Relaxed structures from a DFT study of Al on Ge's site at the 90° Shockley partial in Ge (Fd-3m)

They can include metastable forms and reference structures, such as a clean host or a free molecule. Learned potentials proposed many of the starting structures, and made any amorphous part.

The defect in the dipole's cell (AlGe575, charge -1), relaxed in r2SCAN:
576
Lattice="19.6782 -19.7375 0.0104 21.9969 19.7375 -0.0297 0 0 16.0607" pbc="T T T"
Ge 20.504 -16.855 0.015
Ge 22.785 -16.016 0.013
Ge 15.735 -13.565 0.012
Ge 22.696 -13.558 0.009
Ge 18.053 -12.737 0.013
Ge 24.975 -12.69 0.006
Ge 11.008 -10.297 0.016
Ge 18.022 -10.269 0.009
Ge 24.951 -10.248 0.002
Ge 20.344 -9.449 0.007
Ge 20.377 -6.987 0.008
Ge 15.733 -6.16 0.001
Ge 22.701 -6.163 0.002
Ge 29.581 -6.184 0.008
Ge 8.612 -6.144 0.009
Ge 36.335 -3.796 -0.013
Ge 15.835 -3.69 0.001
Ge 22.796 -3.701 0.012
Ge 29.595 -3.734 0.033
Ge 3.829 -2.876 0.021
Ge 18.208 -2.88 0
Ge 25.123 -2.879 -0.001
Ge 18.524 -0.427 0.008
Ge 1.127 0.415 0.031
Ge 35.523 2.818 0.004
Ge 7.673 2.918 -0.005
Ge 21.154 2.87 0
Ge 14.358 3.019 0.016
Ge 30.618 3.587 0.04
Ge 23.502 3.701 -0.002
Ge 37.825 3.706 -0.004
Ge 16.661 3.766 0.002
Ge 30.649 6.088 0.014
Ge 16.72 6.202 0.005
Ge 23.609 6.163 -0.002
Ge 32.998 6.934 -0.011
Ge 19.026 7.007 -0.002
Ge 25.951 6.975 -0.001
Ge 12.16 9.45 -0.01
Ge 25.981 9.444 -0.003
Ge 19.045 9.455 0
Ge 14.457 10.258 0.023
Ge 21.349 10.283 -0.008
Ge 28.315 10.26 0.009
Ge 21.313 12.74 -0.01
Ge 28.289 12.739 -0.005
Ge 16.717 13.507 -0.015
Ge 23.618 13.566 -0.012
Ge 23.523 16.026 -0.013
Ge 18.903 16.834 -0.01
Ge 31.916 -2.989 0.147
Ge 3.494 -0.413 0.082
Ge 7.95 0.45 0.071
Ge 14.426 12.691 0.051
Ge 13.926 0.641 0.274
Ge 32.48 -0.646 0.679
Ge 11.605 0.649 1.304
Ge 34.79 -0.633 1.722
Ge 11.043 3.001 1.841
Ge 12.198 -6.083 1.942
Ge 12.233 -3.577 1.874
Ge 24.343 0.405 1.934
Ge 8.717 7.071 1.937
Ge 17.046 -16.854 2.022
Ge 19.339 -16.014 2.024
Ge 19.236 -13.556 2.018
Ge 26.126 -13.524 1.998
Ge 14.503 -12.796 2.018
Ge 21.538 -12.73 2.015
Ge 14.502 -10.299 2.01
Ge 21.505 -10.272 2.011
Ge 28.378 -10.245 1.981
Ge 16.841 -9.464 2.019
Ge 30.692 -9.492 2.001
Ge 9.838 -9.437 2.025
Ge 23.809 -9.436 2.011
Ge 30.679 -7.072 2.003
Ge 16.876 -6.984 2.022
Ge 23.837 -6.984 2.01
Ge 9.844 -6.927 2.012
Ge 19.221 -6.17 2.017
Ge 26.148 -6.167 2
Ge 5.035 -3.687 2.033
Ge 19.322 -3.702 2.023
Ge 26.236 -3.712 2.005
Ge 35.221 -3.021 2.009
Ge 21.668 -2.875 2.013
Ge 7.356 -2.826 2.043
Ge 14.678 -2.818 1.986
Ge 21.968 -0.42 1.99
Ge 28.803 -0.449 1.954
Ge 17.493 0.423 2.037
Ge 39.367 0.419 1.987
Ge 4.264 2.888 2.014
Ge 17.719 2.881 2.014
Ge 24.658 2.86 1.994
Ge 34.169 3.528 2
Ge 20.041 3.705 2.009
Ge 27.052 3.651 1.99
Ge 6.509 3.771 1.98
Ge 13.274 3.895 1.999
Ge 27.126 6.131 1.998
Ge 34.159 6.051 1.992
Ge 20.145 6.163 2.005
Ge 13.3 6.299 2.013
Ge 29.49 6.922 2.038
Ge 15.609 7.036 2.014
Ge 22.465 6.996 2.003
Ge 29.507 9.426 2.014
Ge 15.61 9.464 2.025
Ge 22.498 9.458 2.003
Ge 17.903 10.281 2.009
Ge 24.82 10.283 2.001
Ge 17.863 12.725 2.006
Ge 24.794 12.749 1.999
Ge 20.151 13.555 2
Ge 27.115 13.581 2.002
Ge 20.057 16.007 1.995
Ge 22.334 16.848 1.994
Ge 22.016 19.31 2.003
Ge 32.968 -6.279 2.101
Ge 28.553 -2.913 2.052
Ge 15.179 -0.387 2.083
Ge 4.669 0.436 2.088
Ge 31.708 2.759 2.113
Ge 32.953 -3.855 2.158
Ge 7.084 -0.355 2.196
Ge 31.099 0.35 2.415
Ge 11.741 -0.357 3.607
Ge 35.756 0.349 3.827
Ge 11.131 -2.765 3.91
Ge 38.172 -0.438 3.936
Ge 27.665 0.382 3.934
Ge 9.887 3.856 3.861
Ge 9.873 6.279 3.921
Ge 20.514 -16.849 4.031
Ge 22.792 -16.008 4.031
Ge 15.727 -13.585 4.02
Ge 22.692 -13.557 4.023
Ge 18.047 -12.751 4.023
Ge 24.979 -12.725 4.016
Ge 11.006 -10.305 4.027
Ge 18.023 -10.283 4.021
Ge 24.942 -10.281 4.015
Ge 20.344 -9.459 4.019
Ge 27.234 -9.462 3.998
Ge 13.334 -9.43 4.009
Ge 20.379 -6.997 4.018
Ge 27.235 -7.034 4.009
Ge 13.351 -6.925 3.985
Ge 29.547 -6.306 4.013
Ge 22.699 -6.166 4.017
Ge 8.682 -6.055 4.03
Ge 15.713 -6.131 4.027
Ge 29.568 -3.9 4.029
Ge 36.333 -3.771 4.044
Ge 22.8 -3.708 4.013
Ge 15.784 -3.649 4.034
Ge 8.671 -3.533 4.023
Ge 3.803 -2.886 4.031
Ge 18.176 -2.864 4.029
Ge 25.124 -2.886 4.008
Ge 3.476 -0.422 4.037
Ge 25.349 -0.428 3.983
Ge 1.149 0.426 4.011
Ge 20.874 0.416 4.032
Ge 28.16 2.814 4.035
Ge 35.485 2.821 3.98
Ge 14.296 2.903 3.981
Ge 21.165 2.872 4.014
Ge 7.622 3.018 4.014
Ge 16.607 3.711 4.018
Ge 23.514 3.7 4.002
Ge 37.807 3.684 3.989
Ge 16.699 6.165 4.02
Ge 23.621 6.168 4.005
Ge 32.997 6.922 4.011
Ge 19.009 6.983 4.012
Ge 25.964 6.987 4
Ge 12.161 7.073 4.015
Ge 19.036 9.435 4.011
Ge 12.151 9.493 4.022
Ge 25.999 9.465 4.003
Ge 14.465 10.247 4.041
Ge 21.339 10.271 4.011
Ge 28.34 10.297 4.013
Ge 21.305 12.728 4.008
Ge 28.337 12.793 4.005
Ge 16.716 13.523 4.025
Ge 23.608 13.554 4.005
Ge 23.508 16.012 3.999
Ge 18.901 16.847 3.999
Ge 18.5 -0.41 4.085
Ge 14.037 0.442 4.063
Ge 30.607 3.572 4.149
Ge 30.642 6.078 4.08
Ge 14.445 12.669 4.076
Ge 31.8 -3.007 4.184
Ge 8.05 0.629 4.3
Ge 31.234 -0.654 4.72
Ge 10.36 0.64 5.341
Ge 28.912 -0.645 5.747
Ge 39.348 0.409 5.942
Ge 10.922 2.982 5.87
Ge 17.016 -16.864 6.032
Ge 19.319 -16.028 6.036
Ge 19.224 -13.568 6.034
Ge 26.124 -13.508 6.039
Ge 14.551 -12.743 6.028
Ge 21.529 -12.741 6.032
Ge 14.527 -10.264 6.014
Ge 21.494 -10.284 6.03
Ge 28.386 -10.255 6.002
Ge 23.798 -9.455 6.023
Ge 30.686 -9.458 6.038
Ge 9.837 -9.444 6.037
Ge 16.86 -9.448 6.025
Ge 16.892 -6.978 6.022
Ge 23.82 -7.007 6.026
Ge 9.844 -6.938 6.034
Ge 19.233 -6.167 6.025
Ge 26.126 -6.202 6.02
Ge 12.192 -6.091 6.01
Ge 26.183 -3.765 6.022
Ge 5.017 -3.71 6.028
Ge 19.338 -3.705 6.021
Ge 12.22 -3.588 5.986
Ge 28.489 -3.026 6.005
Ge 21.683 -2.874 6.019
Ge 35.169 -2.924 6.029
Ge 7.318 -2.822 6.02
Ge 34.889 -0.455 5.953
Ge 21.985 -0.422 6.032
Ge 24.32 0.422 6.013
Ge 4.271 2.901 6.028
Ge 17.706 2.874 6.029
Ge 24.634 2.876 6.02
Ge 13.234 3.739 5.996
Ge 20.038 3.698 6.019
Ge 27.005 3.696 6.016
Ge 34.311 3.661 6.025
Ge 6.52 3.795 6.043
Ge 34.229 6.138 6.014
Ge 13.269 6.183 6.003
Ge 20.143 6.16 6.02
Ge 27.107 6.163 6.018
Ge 8.733 7.05 5.956
Ge 15.574 6.991 6.028
Ge 22.467 6.984 6.016
Ge 15.593 9.431 6.045
Ge 22.498 9.447 6.016
Ge 29.497 9.452 6.029
Ge 17.895 10.247 6.019
Ge 24.82 10.268 6.014
Ge 17.867 12.69 6.016
Ge 24.788 12.734 6.01
Ge 20.147 13.556 6.013
Ge 27.107 13.562 6.011
Ge 20.063 16.015 6.007
Ge 22.343 16.853 6.006
Ge 22.037 19.319 5.981
Ge 30.675 -7.035 6.052
Ge 32.976 -6.266 6.09
Ge 32.95 -3.843 6.15
Ge 14.632 -2.816 6.069
Ge 6.804 -0.384 6.129
Ge 4.5 0.433 6.068
Ge 17.322 0.429 6.096
Ge 31.988 2.794 6.138
Ge 29.464 6.964 6.052
Ge 14.895 -0.348 6.203
Ge 32.609 0.38 6.439
Ge 10.229 -0.389 7.62
Ge 27.945 0.36 7.842
Ge 10.851 -2.802 7.917
Ge 36.035 0.378 7.927
Ge 9.89 3.842 7.911
Ge 20.504 -16.855 8.045
Ge 22.785 -16.016 8.044
Ge 15.734 -13.566 8.042
Ge 22.696 -13.558 8.04
Ge 18.053 -12.737 8.043
Ge 24.975 -12.69 8.037
Ge 11.008 -10.298 8.046
Ge 18.022 -10.269 8.039
Ge 24.951 -10.248 8.035
Ge 13.345 -9.455 8.024
Ge 20.344 -9.449 8.038
Ge 27.252 -9.427 8.011
Ge 13.378 -6.966 8.001
Ge 20.377 -6.986 8.038
Ge 27.273 -6.987 8.031
Ge 15.733 -6.16 8.033
Ge 22.702 -6.163 8.036
Ge 8.612 -6.144 8.039
Ge 36.334 -3.797 8.005
Ge 8.528 -3.667 8.029
Ge 15.835 -3.69 8.033
Ge 22.798 -3.7 8.029
Ge 18.208 -2.88 8.033
Ge 25.126 -2.88 8.024
Ge 18.524 -0.427 8.04
Ge 25.522 -0.434 7.955
Ge 38.34 -0.436 7.985
Ge 20.859 0.416 8.02
Ge 28.205 2.822 7.977
Ge 35.523 2.817 8.034
Ge 7.673 2.918 8.025
Ge 21.154 2.87 8.031
Ge 14.358 3.019 8.046
Ge 23.502 3.701 8.03
Ge 37.824 3.705 8.026
Ge 16.661 3.766 8.033
Ge 30.649 6.087 8.043
Ge 16.72 6.202 8.036
Ge 23.609 6.163 8.029
Ge 9.866 6.263 7.965
Ge 32.998 6.934 8.019
Ge 12.167 7.03 8.004
Ge 19.026 7.007 8.029
Ge 25.951 6.975 8.031
Ge 12.162 9.448 8.011
Ge 25.981 9.444 8.028
Ge 19.045 9.456 8.032
Ge 21.349 10.283 8.023
Ge 28.315 10.26 8.04
Ge 21.313 12.74 8.021
Ge 28.289 12.739 8.026
Ge 16.717 13.506 8.014
Ge 23.618 13.566 8.019
Ge 23.523 16.026 8.017
Ge 18.902 16.834 8.01
Ge 29.58 -6.182 8.059
Ge 29.594 -3.731 8.06
Ge 3.829 -2.876 8.051
Ge 3.493 -0.413 8.112
Ge 1.127 0.415 8.062
Ge 7.95 0.45 8.102
Ge 30.62 3.585 8.069
Ge 14.457 10.258 8.052
Ge 14.426 12.691 8.093
Ge 31.917 -2.995 8.196
Ge 13.926 0.641 8.305
Ge 32.476 -0.65 8.718
Ge 11.606 0.65 9.334
Ge 34.79 -0.638 9.754
Ge 12.234 -3.577 9.905
Ge 11.043 3.002 9.871
Ge 19.235 -13.557 10.048
Ge 26.125 -13.527 10.029
Ge 14.503 -12.797 10.048
Ge 21.537 -12.73 10.045
Ge 14.502 -10.299 10.041
Ge 21.506 -10.272 10.041
Ge 28.379 -10.247 10.014
Ge 16.841 -9.464 10.05
Ge 30.697 -9.502 10.022
Ge 23.808 -9.435 10.043
Ge 23.845 -6.981 10.042
Ge 9.844 -6.927 10.042
Ge 19.223 -6.17 10.048
Ge 26.154 -6.158 10.042
Ge 12.198 -6.083 9.973
Ge 26.251 -3.698 10.02
Ge 35.232 -3.026 10.028
Ge 21.681 -2.877 10.041
Ge 14.679 -2.817 10.018
Ge 28.793 -0.451 9.967
Ge 21.973 -0.421 10.02
Ge 24.347 0.403 9.969
Ge 39.365 0.418 10.017
Ge 4.263 2.886 10.045
Ge 17.72 2.881 10.046
Ge 24.661 2.857 10.024
Ge 34.166 3.526 10.03
Ge 27.056 3.643 10.02
Ge 20.042 3.705 10.041
Ge 6.508 3.769 10.01
Ge 13.273 3.898 10.027
Ge 34.159 6.049 10.023
Ge 27.128 6.125 10.027
Ge 20.145 6.163 10.037
Ge 13.298 6.303 10.041
Ge 15.608 7.037 10.044
Ge 22.466 6.995 10.035
Ge 8.716 7.07 9.966
Ge 29.507 9.425 10.045
Ge 22.498 9.457 10.034
Ge 17.901 10.282 10.039
Ge 24.82 10.281 10.033
Ge 17.861 12.726 10.038
Ge 24.793 12.748 10.031
Ge 20.149 13.555 10.03
Ge 27.114 13.581 10.033
Ge 20.051 16.006 10.022
Ge 22.33 16.847 10.022
Ge 22.014 19.309 10.032
Ge 17.045 -16.855 10.052
Ge 19.338 -16.015 10.054
Ge 9.838 -9.438 10.056
Ge 30.675 -7.092 10.051
Ge 16.878 -6.983 10.052
Ge 32.959 -6.273 10.134
Ge 5.034 -3.688 10.064
Ge 19.331 -3.702 10.052
Ge 28.559 -2.901 10.077
Ge 7.355 -2.826 10.074
Ge 15.179 -0.386 10.115
Ge 4.668 0.435 10.118
Ge 17.494 0.423 10.069
Ge 31.706 2.751 10.142
Ge 29.491 6.919 10.068
Ge 15.608 9.465 10.057
Ge 32.968 -3.846 10.209
Ge 7.084 -0.355 10.227
Ge 31.088 0.346 10.45
Ge 11.741 -0.356 11.638
Ge 11.131 -2.765 11.94
Ge 35.754 0.346 11.858
Ge 9.887 3.856 11.892
Ge 24.973 -12.734 12.047
Ge 24.934 -10.293 12.045
Ge 20.345 -9.459 12.049
Ge 27.22 -9.472 12.028
Ge 13.335 -9.43 12.039
Ge 27.248 -7.053 12.04
Ge 20.382 -6.996 12.049
Ge 13.352 -6.924 12.016
Ge 29.542 -6.306 12.038
Ge 22.702 -6.165 12.047
Ge 22.814 -3.707 12.044
Ge 25.14 -2.891 12.039
Ge 25.359 -0.433 12.015
Ge 38.17 -0.44 11.966
Ge 1.146 0.423 12.041
Ge 27.676 0.37 11.968
Ge 35.484 2.819 12.01
Ge 14.294 2.908 12.011
Ge 21.168 2.87 12.044
Ge 7.621 3.017 12.044
Ge 16.607 3.712 12.048
Ge 23.518 3.697 12.033
Ge 37.806 3.682 12.019
Ge 23.622 6.165 12.036
Ge 9.873 6.28 11.951
Ge 32.997 6.922 12.041
Ge 19.008 6.984 12.043
Ge 25.967 6.98 12.031
Ge 12.161 7.074 12.045
Ge 19.034 9.436 12.041
Ge 26.001 9.46 12.034
Ge 21.338 10.271 12.042
Ge 28.34 10.295 12.043
Ge 21.303 12.728 12.039
Ge 28.337 12.792 12.035
Ge 23.606 13.554 12.035
Ge 23.503 16.011 12.029
Ge 18.899 16.845 12.029
Ge 20.51 -16.853 12.061
Ge 22.788 -16.012 12.062
Ge 15.727 -13.585 12.051
Ge 22.688 -13.563 12.053
Ge 18.047 -12.751 12.053
Ge 11.007 -10.305 12.058
Ge 18.024 -10.283 12.051
Ge 8.682 -6.056 12.061
Ge 15.715 -6.131 12.057
Al 29.566 -3.907 12.054
Ge 36.332 -3.77 12.074
Ge 15.79 -3.649 12.064
Ge 8.67 -3.534 12.053
Ge 3.799 -2.887 12.061
Ge 18.185 -2.864 12.059
Ge 3.474 -0.423 12.067
Ge 18.504 -0.41 12.116
Ge 14.036 0.445 12.093
Ge 20.878 0.414 12.063
Ge 28.164 2.803 12.068
Ge 30.644 6.075 12.11
Ge 16.697 6.166 12.05
Ge 12.149 9.492 12.052
Ge 14.462 10.25 12.072
Ge 14.44 12.672 12.107
Ge 16.712 13.524 12.055
Ge 31.799 -3.021 12.217
Ge 30.608 3.57 12.178
Ge 8.05 0.629 12.331
Ge 31.25 -0.672 12.75
Ge 10.36 0.641 13.372
Ge 28.918 -0.667 13.784
Ge 10.922 2.983 13.9
Ge 14.528 -10.263 14.044
Ge 28.386 -10.256 14.029
Ge 26.13 -6.194 14.04
Ge 12.192 -6.091 14.04
Ge 12.221 -3.588 14.015
Ge 28.492 -3.042 14.045
Ge 7.317 -2.823 14.05
Ge 34.887 -0.456 13.985
Ge 24.326 0.419 14.043
Ge 39.347 0.408 13.972
Ge 13.233 3.742 14.028
Ge 20.039 3.697 14.049
Ge 34.231 6.14 14.044
Ge 13.267 6.188 14.036
Ge 20.143 6.159 14.049
Ge 8.732 7.049 13.987
Ge 22.468 6.984 14.045
Ge 22.497 9.447 14.046
Ge 24.82 10.267 14.043
Ge 17.865 12.691 14.046
Ge 24.788 12.734 14.04
Ge 20.145 13.556 14.044
Ge 27.106 13.561 14.041
Ge 20.058 16.014 14.041
Ge 22.339 16.851 14.039
Ge 22.036 19.318 14.012
Ge 17.015 -16.865 14.063
Ge 19.318 -16.029 14.066
Ge 19.223 -13.568 14.065
Ge 26.123 -13.51 14.069
Ge 14.552 -12.742 14.058
Ge 21.528 -12.742 14.063
Ge 21.494 -10.284 14.061
Ge 23.797 -9.455 14.052
Ge 30.689 -9.465 14.077
Ge 9.837 -9.445 14.067
Ge 16.861 -9.447 14.056
Ge 30.669 -7.05 14.06
Ge 16.893 -6.977 14.052
Ge 23.826 -7.006 14.055
Ge 9.844 -6.939 14.064
Ge 32.965 -6.258 14.118
Ge 19.235 -6.167 14.054
Ge 26.19 -3.753 14.07
Ge 5.015 -3.71 14.058
Ge 19.345 -3.705 14.053
Ge 21.694 -2.876 14.052
Ge 35.181 -2.924 14.071
Ge 14.634 -2.815 14.097
Ge 21.991 -0.423 14.064
Ge 4.5 0.432 14.098
Ge 17.323 0.428 14.125
Ge 4.27 2.899 14.058
Ge 17.706 2.874 14.058
Ge 24.638 2.872 14.052
Ge 27.011 3.685 14.051
Ge 34.312 3.663 14.056
Ge 6.52 3.793 14.073
Ge 27.109 6.154 14.051
Ge 15.573 6.992 14.059
Ge 29.464 6.962 14.082
Ge 15.59 9.432 14.075
Ge 29.497 9.45 14.059
Ge 17.893 10.249 14.05
Ge 32.965 -3.832 14.165
Ge 6.803 -0.384 14.159
Ge 14.896 -0.347 14.233
Ge 31.99 2.8 14.171
Ge 32.606 0.389 14.464
Ge 10.229 -0.39 15.65
Ge 10.851 -2.802 15.946
Ge 27.955 0.346 15.87
Ge 9.889 3.842 15.942
Ge 27.252 -9.427 16.037
Ge 13.378 -6.966 16.031
Ge 27.273 -6.986 16.05
Ge 25.527 -0.435 15.989
Ge 38.342 -0.436 16.017
Ge 20.859 0.416 16.048
Ge 36.038 0.379 15.954
Ge 28.206 2.812 16.021
Ge 9.866 6.264 15.996
Ge 12.167 7.032 16.043
Ge 13.345 -9.455 16.054
Ge 8.528 -3.667 16.058
